Relaxed structures from a DFT study of interstitial O near the interface of amorphous HfO2 on amorphous InGaZnO4

They can include metastable forms and reference structures, such as a clean host or a free molecule. Learned potentials proposed many of the starting structures, and made any amorphous part.

A periodic cell (Ga20Hf40In20O161Zn20, net moment 2 μB), relaxed in r2SCAN:
261
Lattice="11 0 0 0 11 0 0 0 26.3517" pbc="T T T"
O 7.855 1.064 0.073
O 6.074 8.45 0.112
In 1.777 9.37 0.295
O 5.224 0.145 0.44
O 4.476 5.716 0.434
Ga 0.91 4.521 0.74
O 3.453 8.259 0.769
In 9.436 2.297 0.861
O 10.38 5.673 0.866
Zn 5.215 2.102 0.992
O 0.285 8.037 1.222
Zn 7.024 7.571 1.589
O 7.603 9.852 1.579
O 7.218 5.488 1.719
In 1.859 1.205 1.755
In 4.879 9.617 1.798
In 9.712 9.661 1.898
O 0.739 10.435 1.869
Zn 7.256 0.663 2.041
O 1.905 5.638 1.986
O 3.64 2.273 2.14
O 0.943 3.108 2.106
O 6.717 2.48 2.236
Ga 9.05 5.607 2.216
In 3.846 6.541 2.257
O 8.813 7.539 2.27
O 9.255 3.753 2.64
O 3.231 10.659 2.595
O 9.229 0.96 2.655
Ga 0.763 6.973 2.661
O 5.461 7.839 2.789
Zn 2.789 3.863 2.861
Zn 6.333 4.213 2.949
O 4.541 4.672 3.347
O 5.842 10.998 3.367
O 1.883 8.122 3.523
Ga 1.762 9.982 3.566
Zn 4.196 1.083 3.667
O 10.467 6.05 3.653
Zn 8.262 2.441 3.891
In 0.024 3.93 3.878
O 10.167 9.387 3.976
O 1.219 0.788 4.125
O 7.656 6.005 4.57
O 3.797 6.717 4.585
In 9.088 7.645 4.55
In 10.208 0.386 4.687
O 1.868 4.398 4.661
In 5.828 7.254 4.824
Ga 6.81 10.43 4.809
O 6.803 3.271 4.957
O 7.289 8.72 4.959
O 10.088 2.585 5.148
O 2.761 9.919 5.198
O 8.159 0.659 5.289
O 3.772 2.087 5.317
In 3.867 4.594 5.399
Ga 2.888 8.093 5.404
Ga 7.249 4.788 5.904
Zn 5.521 2.073 6.031
In 2.101 0.753 6.172
O 5.865 0.043 6.272
O 5.604 5.537 6.291
O 1.54 7.468 6.422
Zn 1.413 5.584 6.475
O 4.668 8.312 6.548
O 9.623 7.537 6.587
O 0.087 10.727 6.557
Zn 0.163 8.767 6.765
Ga 10.542 2.968 6.93
O 10.757 4.783 6.926
Ga 7.788 0.865 7.16
O 3.009 4.866 7.264
Ga 4.817 9.967 7.362
O 1.043 2.077 7.537
O 8.176 4.775 7.476
Ga 9.537 6.042 7.609
O 6.473 2.115 7.71
Zn 5.35 6.887 7.731
O 9.194 2.066 7.848
O 3.188 10.74 7.765
O 8.562 10.461 8.038
In 10.469 0.304 8.624
O 7.078 7.155 8.622
O 0.643 9.086 8.684
O 5.775 10.153 8.929
In 7.707 3.343 9.011
Ga 3.567 4.656 9.012
O 3.755 2.857 9.135
In 7.626 9.037 9.184
Ga 2.291 9.909 9.179
Zn 5.186 1.524 9.256
O 4.406 6.318 9.299
O 10.217 6.417 9.311
Zn 1.98 2.151 9.354
O 1.334 0.331 9.778
Ga 10.913 8.06 10.007
O 3.493 8.786 10.006
O 6.305 4.452 10.204
O 6.795 1.869 10.366
O 2.383 5.262 10.383
O 9.774 0.827 10.548
In 6.316 6.505 10.532
O 9.319 8.811 10.525
O 4.161 0.487 10.572
O 9.021 3.798 10.602
Ga 3.07 7.023 10.655
Ga 9.627 5.521 10.822
Ga 4.915 9.787 10.775
O 1.054 2.615 11.033
O 6.478 8.714 11.041
O 1.337 7.763 11.14
In 7.954 0.563 11.444
Zn 0.516 0.604 11.564
O 8.197 6.331 11.635
Zn 6.898 3.417 11.757
Ga 1.751 4.133 11.757
O -0.001 5.083 11.966
O 4.531 6.722 11.959
O 3.633 3.648 12.233
In 4.193 1.619 12.277
In 9.945 3.085 12.388
In 8.635 8.334 12.498
O 0.36 9.943 12.608
O 4.501 9.7 12.709
O 5.973 0.689 12.882
O 7.99 2.182 12.894
Ga 4.481 5.129 12.888
Ga 1.027 8.285 12.994
O 8.28 10.361 13.061
O 6.209 4.494 13.244
O 10.79 1.475 13.312
Zn 5.564 8.251 13.35
O 10.398 7.417 13.394
O 2.721 0.898 13.479
O 2.019 6.663 13.497
O 1.284 3.841 13.642
Zn 7.81 5.745 13.73
O 7.227 7.573 13.803
Zn 10.148 10.644 13.905
O 9.412 4.507 14.003
Hf 0.23 5.639 14.123
Zn 3.334 10.157 14.241
Hf 1.423 2.011 14.522
Hf 7.309 0.926 14.611
O 4.241 5.456 14.727
O 1.877 8.827 14.752
O 5.578 2.268 15.158
O 4.687 8.234 15.191
Hf 2.991 7.072 15.29
Hf 5.687 4.238 15.439
O 8.896 10.867 15.424
O 0.648 0.278 15.591
O 8.361 2.358 15.726
O 7.358 5.228 15.712
O 6.056 10.841 15.814
O 2.843 2.539 15.924
O 1.652 5.597 15.866
O 10.2 5.988 15.899
O 0.071 2.767 15.956
O 3.376 10.635 16.15
Hf 9.176 4.23 16.195
Hf 9.939 1.134 16.562
Hf 4.488 1.236 16.597
Hf 5.762 9.024 16.746
Hf 1.296 9.719 16.75
O 7.469 8.097 16.95
O 10.771 8.262 17.149
O 2.375 7.84 17.154
O 5.39 4.33 17.38
Hf 0.567 6.402 17.432
Hf 1.738 3.351 17.507
O 10.867 4.343 17.662
O 5.027 7.406 17.871
O 10.437 10.614 17.872
O 8.301 4.641 17.986
O 5.837 1.498 18.088
Hf 6.747 6.123 18.141
Hf 9.016 8.796 18.154
O 9.325 2.021 18.307
O 3.454 2.293 18.32
O 2.205 10.281 18.403
O 5.094 9.931 18.543
O 2.097 5.149 18.576
O 7.956 10.446 18.626
O 1.008 2.019 18.744
Hf 3.528 8.524 19.026
Hf 5.21 3.252 19.173
O 8.112 7.21 19.196
Hf 9.808 3.832 19.318
O 10.596 6.142 19.332
Hf 9.648 0.489 19.655
Hf 2.534 0.874 19.724
O 5.837 5.345 19.719
O 1.672 7.803 19.734
Hf 6.297 0.273 19.773
O 9.969 8.895 20.018
O 6.835 2.557 20.192
O 4.549 1.306 20.42
Hf 1.391 5.792 20.382
O 8.636 4.846 20.568
O 0.476 0.203 20.656
O 4.279 7.643 20.673
O 2.984 9.956 20.651
O 9.649 2.273 20.798
O 4.146 3.877 20.798
O 0.415 4.075 20.762
Hf 9.272 6.767 20.907
O 8.104 0.224 20.966
Hf 0.789 9.152 21.066
O 2.252 2.033 21.427
O 5.979 9.96 21.48
Hf 4.695 5.763 21.587
Hf 7.555 3.59 21.749
O 0.172 7.059 21.783
Hf 0.356 2.3 21.889
O 7.906 7.88 21.872
O 2.562 5.973 22.002
Hf 4.118 2.381 22.32
O 6.531 5.256 22.295
Hf 4.181 9.261 22.269
Hf 7.914 9.829 22.42
O 2.075 8.728 22.647
O 10.079 9.593 22.631
O 4.002 0.265 22.864
O 6.158 2.467 22.887
O 8.982 5.702 22.899
O 5.085 7.441 23.121
O 4.169 4.339 23.207
O 8.69 2.982 23.325
O 0.589 0.888 23.487
O 0.383 3.471 23.548
Hf 1.546 6.99 23.459
Hf 7.284 6.771 23.573
O 8.527 0.165 24.056
O 7.286 8.803 24.141
O 3.269 2.205 24.324
Hf 9.688 4.516 24.41
Hf 10.417 10.482 24.418
O 6.126 0.338 24.529
Hf 7.277 2.051 24.583
O 3.955 9.308 24.575
O 0.117 6.098 24.653
O 2.972 6.362 24.733
Hf 4.122 0.293 24.869
O 5.929 5.882 24.88
Hf 1.182 2.168 25.008
O 0.622 8.71 24.964
Hf 4.011 4.375 25.163
O 8.526 6.413 25.291
Hf 4.596 7.444 25.325
O 5.595 3.096 25.703
O 8.255 3.634 25.706
Hf 7.264 10.078 25.778
Hf 10.188 7.354 25.943
O 10.78 0.932 25.968
O 10.782 3.442 25.995
O 2.27 3.775 26.047
O 9.31 9.329 25.989
O 2.359 0.44 26.078
Zn 6.828 4.879 26.282

A periodic cell (Ga20Hf40In20O161Zn20, charge -2), relaxed in r2SCAN:
261
Lattice="11 0 0 0 11 0 0 0 26.3517" pbc="T T T"
O 7.862 1.086 0.033
O 6.061 8.455 0.1
In 1.779 9.375 0.298
O 5.214 0.143 0.431
O 4.466 5.713 0.434
Ga 0.898 4.516 0.742
O 3.45 8.256 0.767
In 9.414 2.294 0.867
O 10.372 5.671 0.858
Zn 5.239 2.09 1.007
O 0.29 8.032 1.217
O 7.615 9.845 1.548
Zn 7.025 7.58 1.581
O 7.214 5.496 1.717
In 1.85 1.201 1.766
In 4.887 9.619 1.8
In 9.696 9.663 1.901
O 0.724 10.431 1.858
O 1.9 5.636 1.975
Zn 7.274 0.651 2.083
O 3.64 2.261 2.137
O 0.942 3.108 2.107
O 6.732 2.489 2.233
Ga 9.041 5.608 2.213
In 3.838 6.541 2.261
O 8.822 7.535 2.276
O 9.257 3.757 2.638
O 3.211 10.641 2.578
O 9.26 0.967 2.66
Ga 0.757 6.965 2.656
O 5.458 7.832 2.785
Zn 2.787 3.854 2.857
Zn 6.325 4.213 2.944
O 4.53 4.676 3.336
O 5.805 10.965 3.37
O 1.879 8.11 3.516
Ga 1.742 9.97 3.559
Zn 4.185 1.065 3.668
O 10.47 6.041 3.651
Zn 8.243 2.444 3.877
In 0.019 3.929 3.886
O 10.183 9.387 3.977
O 1.219 0.789 4.11
In 9.087 7.643 4.537
O 1.869 4.399 4.647
O 7.657 6.002 4.571
O 3.793 6.718 4.586
In 10.203 0.394 4.682
In 5.829 7.248 4.819
Ga 6.789 10.425 4.806
O 7.287 8.718 4.949
O 6.793 3.277 4.952
O 10.084 2.583 5.152
O 2.736 9.914 5.188
O 8.146 0.652 5.275
O 3.765 2.095 5.302
In 3.867 4.582 5.389
Ga 2.891 8.093 5.411
Ga 7.245 4.782 5.907
Zn 5.506 2.072 6.044
O 5.815 0.051 6.23
In 2.092 0.758 6.166
O 5.599 5.54 6.282
O 1.548 7.464 6.436
Zn 1.428 5.576 6.503
O 4.662 8.318 6.535
O 9.635 7.522 6.562
O 0.082 10.734 6.551
Zn 0.155 8.769 6.752
Ga 10.557 2.959 6.937
O 10.755 4.778 6.901
Ga 7.806 0.873 7.151
O 3.01 4.806 7.259
Ga 4.809 9.974 7.355
O 1.079 2.101 7.517
O 8.168 4.78 7.48
Ga 9.538 6.034 7.597
O 6.503 2.116 7.68
Zn 5.341 6.894 7.725
O 3.168 10.733 7.744
O 9.218 2.046 7.847
O 8.551 10.437 8.005
In 10.44 0.275 8.647
O 7.05 7.212 8.623
O 0.608 9.086 8.672
O 5.757 10.264 8.895
In 7.691 3.326 9.027
Ga 3.603 4.586 9.005
O 3.802 2.781 9.115
In 7.554 9.104 9.223
Ga 2.276 9.884 9.15
Zn 5.198 1.358 9.279
O 4.402 6.265 9.258
O 10.23 6.413 9.287
Zn 2.01 2.121 9.353
O 1.331 0.316 9.747
O 3.497 8.731 9.897
Ga 10.891 8.055 10
O 6.34 4.451 10.229
O 6.782 1.847 10.348
O 2.388 5.21 10.351
O 9.117 3.781 10.502
In 6.316 6.496 10.519
O 9.29 8.789 10.514
O 9.751 0.772 10.568
Ga 3.071 6.982 10.612
O 4.127 0.424 10.674
Ga 9.643 5.504 10.796
O 1.056 2.599 11.021
O 6.404 8.732 11.041
Ga 4.767 9.708 10.95
O 1.339 7.74 11.104
Zn 0.522 0.587 11.544
In 7.906 0.587 11.497
O 8.212 6.313 11.616
Ga 1.776 4.104 11.748
Zn 6.913 3.399 11.784
O 4.533 6.626 11.89
O 0.014 5.074 11.957
O 3.651 3.609 12.225
In 4.317 1.608 12.348
In 9.992 3.072 12.339
In 8.627 8.315 12.498
O 0.442 9.953 12.624
O 4.155 9.327 12.692
O 6.046 0.711 12.946
O 8.118 2.238 12.87
Ga 4.487 5.091 12.88
Ga 1.068 8.282 12.968
O 8.33 10.33 13.05
O 10.852 1.481 13.319
O 6.21 4.468 13.284
O 10.418 7.423 13.366
Zn 5.506 8.2 13.37
O 2.802 0.928 13.54
O 2.031 6.679 13.495
O 1.32 3.862 13.639
Zn 7.809 5.73 13.706
O 7.192 7.548 13.77
Zn 10.162 10.661 13.864
O 9.43 4.54 14.009
Hf 0.236 5.65 14.109
Zn 3.31 10.143 14.224
Hf 1.452 2.022 14.511
Hf 7.292 0.968 14.577
O 4.234 5.459 14.716
O 1.839 8.807 14.819
O 5.586 2.292 15.189
Hf 2.989 7.084 15.3
O 4.708 8.201 15.268
Hf 5.688 4.265 15.448
O 8.918 10.917 15.393
O 0.683 0.305 15.621
O 8.376 2.407 15.728
O 7.354 5.261 15.733
O 2.864 2.552 15.944
O 1.667 5.6 15.879
O 10.222 6.021 15.9
O 6.086 10.868 15.852
O 0.106 2.79 15.962
Hf 9.176 4.265 16.182
O 3.409 10.616 16.153
Hf 9.949 1.161 16.542
Hf 4.494 1.237 16.601
Hf 1.301 9.725 16.746
Hf 5.767 9.059 16.763
O 7.474 8.117 16.954
O 2.388 7.834 17.19
O 10.778 8.277 17.171
O 5.386 4.365 17.398
Hf 0.576 6.415 17.433
Hf 1.734 3.36 17.502
O 10.867 4.362 17.665
O 5.05 7.437 17.93
O 10.416 10.631 17.869
O 8.307 4.66 17.993
O 5.835 1.52 18.102
Hf 6.742 6.141 18.145
Hf 9.017 8.811 18.156
O 9.322 2.035 18.304
O 3.452 2.304 18.337
O 2.208 10.295 18.409
O 2.098 5.154 18.589
O 5.085 9.961 18.568
O 7.945 10.454 18.638
O 1.004 2.033 18.752
Hf 3.527 8.54 19.034
Hf 5.206 3.271 19.176
O 8.115 7.224 19.201
Hf 9.8 3.846 19.308
O 10.599 6.157 19.337
Hf 9.643 0.508 19.644
Hf 2.531 0.888 19.725
O 5.84 5.362 19.735
Hf 6.293 0.292 19.78
O 1.673 7.816 19.755
O 9.969 8.902 20.023
O 6.835 2.579 20.196
O 4.548 1.32 20.434
Hf 1.39 5.802 20.386
O 8.636 4.86 20.572
O 0.468 0.217 20.656
O 4.273 7.661 20.692
O 2.977 9.974 20.664
O 9.644 2.289 20.796
O 4.143 3.892 20.805
O 0.41 4.089 20.77
Hf 9.273 6.778 20.907
O 8.104 0.239 20.969
Hf 0.782 9.168 21.075
O 2.248 2.045 21.432
O 5.98 9.972 21.491
Hf 4.694 5.777 21.593
Hf 7.555 3.606 21.754
O 0.167 7.064 21.793
Hf 0.35 2.312 21.887
O 7.905 7.886 21.875
O 2.561 5.982 22.007
Hf 4.118 2.391 22.325
O 6.528 5.268 22.306
Hf 4.176 9.273 22.276
Hf 7.913 9.838 22.418
O 10.091 9.59 22.625
O 2.074 8.737 22.652
O 3.999 0.276 22.869
O 6.154 2.48 22.881
O 8.976 5.704 22.904
O 5.083 7.452 23.13
O 4.166 4.348 23.214
O 8.694 2.986 23.324
O 0.589 0.894 23.481
Hf 1.543 6.999 23.464
O 0.379 3.475 23.553
Hf 7.284 6.784 23.583
O 8.534 0.167 24.031
O 7.289 8.815 24.14
O 3.267 2.213 24.329
Hf 9.683 4.523 24.415
Hf 10.414 10.485 24.415
O 6.127 0.346 24.523
Hf 7.283 2.057 24.586
O 3.948 9.317 24.576
O 0.116 6.099 24.653
O 2.965 6.365 24.735
Hf 4.125 0.301 24.877
O 5.929 5.892 24.885
Hf 1.175 2.164 25.01
O 0.632 8.707 24.961
Hf 4.002 4.375 25.169
O 8.527 6.433 25.29
Hf 4.593 7.449 25.329
O 5.586 3.1 25.707
O 8.243 3.659 25.696
Hf 7.269 10.091 25.789
Hf 10.191 7.362 25.942
O 10.779 0.925 25.958
O 10.769 3.431 26
O 2.256 3.779 26.042
O 9.319 9.332 25.967
O 2.355 0.446 26.077
Zn 6.805 4.876 26.293

A periodic cell (Ga20Hf40In20O161Zn20, charge -1, net moment 1 μB), relaxed in r2SCAN:
261
Lattice="11 0 0 0 11 0 0 0 26.3517" pbc="T T T"
O 7.867 1.075 0.026
O 6.072 8.44 0.097
In 1.791 9.36 0.284
O 5.228 0.122 0.423
O 4.476 5.698 0.427
Ga 0.91 4.498 0.739
O 3.458 8.239 0.764
In 9.424 2.278 0.859
O 10.389 5.661 0.856
Zn 5.259 2.072 0.996
O 0.299 8.02 1.209
O 7.633 9.827 1.54
Zn 7.035 7.563 1.579
O 7.225 5.477 1.713
In 1.872 1.18 1.759
In 4.903 9.597 1.795
In 9.711 9.637 1.896
O 0.742 10.411 1.855
O 1.911 5.612 1.98
Zn 7.29 0.63 2.081
O 3.66 2.242 2.131
O 0.963 3.088 2.104
O 6.742 2.465 2.242
Ga 9.053 5.588 2.203
In 3.852 6.512 2.259
O 8.829 7.512 2.28
O 9.273 3.738 2.627
Ga 0.76 6.943 2.644
O 3.233 10.623 2.577
O 9.272 0.954 2.663
O 5.466 7.807 2.788
Zn 2.801 3.831 2.857
Zn 6.337 4.195 2.932
O 4.545 4.641 3.341
O 5.832 10.939 3.369
O 1.879 8.078 3.525
Ga 1.766 9.94 3.545
O 10.479 6.019 3.65
Zn 4.222 1.053 3.652
Zn 8.259 2.433 3.868
In 0.038 3.913 3.874
O 10.185 9.364 3.971
O 1.24 0.762 4.101
In 9.093 7.616 4.538
O 7.665 5.968 4.6
O 3.803 6.669 4.583
In 10.218 0.374 4.662
O 1.88 4.363 4.672
In 5.837 7.207 4.821
Ga 6.817 10.397 4.805
O 6.822 3.236 4.976
O 7.294 8.684 4.962
O 10.105 2.575 5.152
O 2.763 9.866 5.177
O 8.173 0.618 5.293
O 3.794 2.065 5.306
In 3.88 4.531 5.398
Ga 2.889 8.042 5.39
Ga 7.258 4.744 5.938
Zn 5.553 2.034 6.031
In 2.125 0.718 6.12
O 5.831 0.023 6.222
O 5.6 5.488 6.295
O 1.587 7.413 6.471
O 4.678 8.254 6.536
O 0.12 10.686 6.516
Zn 1.466 5.525 6.556
O 9.643 7.501 6.567
Zn 0.185 8.716 6.753
Ga 10.544 2.964 6.935
O 10.779 4.771 6.988
Ga 7.845 0.857 7.165
O 3.025 4.665 7.298
Ga 4.82 9.923 7.31
O 1.069 2.052 7.498
O 8.183 4.73 7.515
Ga 9.523 6.027 7.624
O 6.511 2.079 7.715
Zn 5.367 6.843 7.737
O 3.198 10.719 7.717
O 9.231 2.031 7.844
O 8.584 10.44 8.061
In 10.54 0.255 8.567
O 7.099 7.105 8.627
O 0.625 9.102 8.673
O 5.779 10.151 8.856
In 7.723 3.291 9.114
Ga 3.6 4.57 9.058
Ga 2.327 9.874 9.141
Zn 5.308 1.266 9.221
Zn 2.05 2.104 9.207
In 7.573 9.019 9.17
O 4.454 6.212 9.294
O 10.198 6.491 9.311
O 3.876 2.778 9.357
O 1.417 0.311 9.751
O 3.513 8.693 9.891
Ga 10.881 8.124 10.031
O 6.869 1.699 10.346
O 2.299 5.282 10.283
O 6.359 4.341 10.357
O 9.965 0.914 10.46
O 9.246 3.765 10.486
In 6.321 6.417 10.543
O 9.281 8.9 10.538
O 4.193 0.349 10.554
Ga 3.052 6.994 10.622
Ga 9.634 5.524 10.78
Ga 4.838 9.656 10.896
O 6.441 8.65 11.005
O 1.571 2.507 11.106
O 1.325 7.815 11.143
In 8.215 0.56 11.345
Zn 0.602 0.633 11.564
O 8.22 6.332 11.623
In 3.614 1.825 11.832
Ga 1.714 4.237 11.768
Zn 6.535 3.14 11.916
O 4.515 6.721 11.907
O 10.989 5.091 11.97
O 3.533 3.87 12.306
In 9.805 3.195 12.492
In 8.572 8.359 12.486
O 0.229 9.959 12.58
O 4.31 9.497 12.694
O 5.534 1.539 12.938
O 8.024 2.142 12.862
Ga 4.481 5.237 12.961
Ga 0.985 8.331 12.993
O 8.027 10.405 12.994
O 10.752 1.542 13.239
O 6.186 4.543 13.335
O 2.583 0.927 13.392
O 10.358 7.442 13.388
Zn 5.529 8.277 13.411
O 1.98 6.697 13.501
O 1.184 3.874 13.681
Zn 7.765 5.777 13.722
O 7.197 7.595 13.81
Zn 10.065 10.723 13.863
O 9.35 4.594 14.048
Hf 0.212 5.695 14.159
Zn 3.313 10.257 14.152
Hf 1.356 2.034 14.513
Hf 7.223 1.067 14.556
O 1.819 8.877 14.745
O 4.224 5.555 14.793
O 5.543 2.338 15.203
Hf 2.958 7.16 15.293
O 4.675 8.274 15.267
O 8.803 10.964 15.328
Hf 5.664 4.322 15.473
O 0.55 0.312 15.554
O 8.268 2.431 15.713
O 5.981 10.886 15.741
O 7.315 5.322 15.819
O 2.78 2.563 15.919
O 1.628 5.668 15.872
O 10.177 6.032 15.939
O 10.975 2.789 15.954
O 3.275 10.715 16.079
Hf 9.151 4.283 16.232
Hf 9.853 1.163 16.537
Hf 4.436 1.261 16.588
Hf 1.278 9.78 16.716
Hf 5.787 9.078 16.752
O 7.487 8.133 16.936
O 2.373 7.895 17.161
O 10.771 8.299 17.153
O 5.338 4.365 17.412
Hf 1.714 3.375 17.517
Hf 0.568 6.447 17.457
O 10.862 4.374 17.668
O 10.401 10.65 17.833
O 5.058 7.455 17.902
O 8.297 4.642 18.028
O 5.81 1.523 18.072
Hf 6.739 6.145 18.134
Hf 9.012 8.811 18.153
O 9.293 2.041 18.301
O 3.426 2.312 18.317
O 2.191 10.327 18.38
O 5.058 9.987 18.51
O 2.093 5.17 18.58
O 7.93 10.464 18.597
O 0.978 2.059 18.767
Hf 3.519 8.555 19.016
Hf 5.192 3.269 19.174
O 8.117 7.22 19.191
Hf 9.814 3.836 19.326
O 10.591 6.16 19.343
Hf 9.649 0.5 19.641
Hf 2.521 0.891 19.723
O 5.842 5.356 19.729
O 1.659 7.819 19.72
Hf 6.291 0.309 19.762
O 9.963 8.942 20.006
O 6.824 2.555 20.181
O 4.535 1.322 20.412
Hf 1.391 5.81 20.393
O 0.477 0.216 20.644
O 8.644 4.844 20.586
O 2.979 9.973 20.634
O 4.267 7.661 20.664
O 9.654 2.275 20.79
O 4.135 3.893 20.8
O 0.414 4.096 20.777
O 8.104 0.232 20.945
Hf 9.267 6.763 20.916
Hf 0.777 9.168 21.066
O 2.246 2.045 21.43
O 5.977 9.976 21.459
Hf 4.697 5.78 21.585
Hf 7.536 3.592 21.744
O 0.17 7.072 21.78
Hf 0.352 2.308 21.892
O 7.899 7.886 21.86
O 2.565 5.992 22.004
Hf 4.114 2.388 22.323
O 6.532 5.262 22.299
Hf 4.178 9.268 22.26
Hf 7.91 9.836 22.404
O 2.079 8.741 22.632
O 10.092 9.588 22.61
O 4.002 0.267 22.857
O 6.15 2.466 22.873
O 8.986 5.724 22.904
O 5.084 7.448 23.11
O 4.168 4.344 23.207
O 8.688 2.993 23.308
O 0.593 0.887 23.474
Hf 1.547 7.008 23.468
O 0.38 3.468 23.554
Hf 7.287 6.782 23.578
O 8.54 0.166 24.017
O 7.291 8.812 24.128
O 3.273 2.203 24.321
Hf 9.687 4.516 24.408
Hf 10.415 10.476 24.405
O 6.134 0.337 24.514
Hf 7.287 2.049 24.579
O 0.12 6.092 24.642
O 3.951 9.306 24.567
O 2.968 6.363 24.731
Hf 4.133 0.29 24.867
O 5.932 5.888 24.875
O 0.642 8.693 24.947
Hf 1.181 2.152 25.008
Hf 4.01 4.365 25.164
O 8.528 6.42 25.293
Hf 4.596 7.442 25.325
O 5.595 3.087 25.698
O 8.252 3.647 25.689
Hf 7.274 10.081 25.784
Hf 10.197 7.349 25.933
O 10.786 0.91 25.952
O 10.775 3.42 25.996
O 2.265 3.767 26.036
O 9.327 9.319 25.952
O 2.364 0.434 26.07
Zn 6.819 4.875 26.28
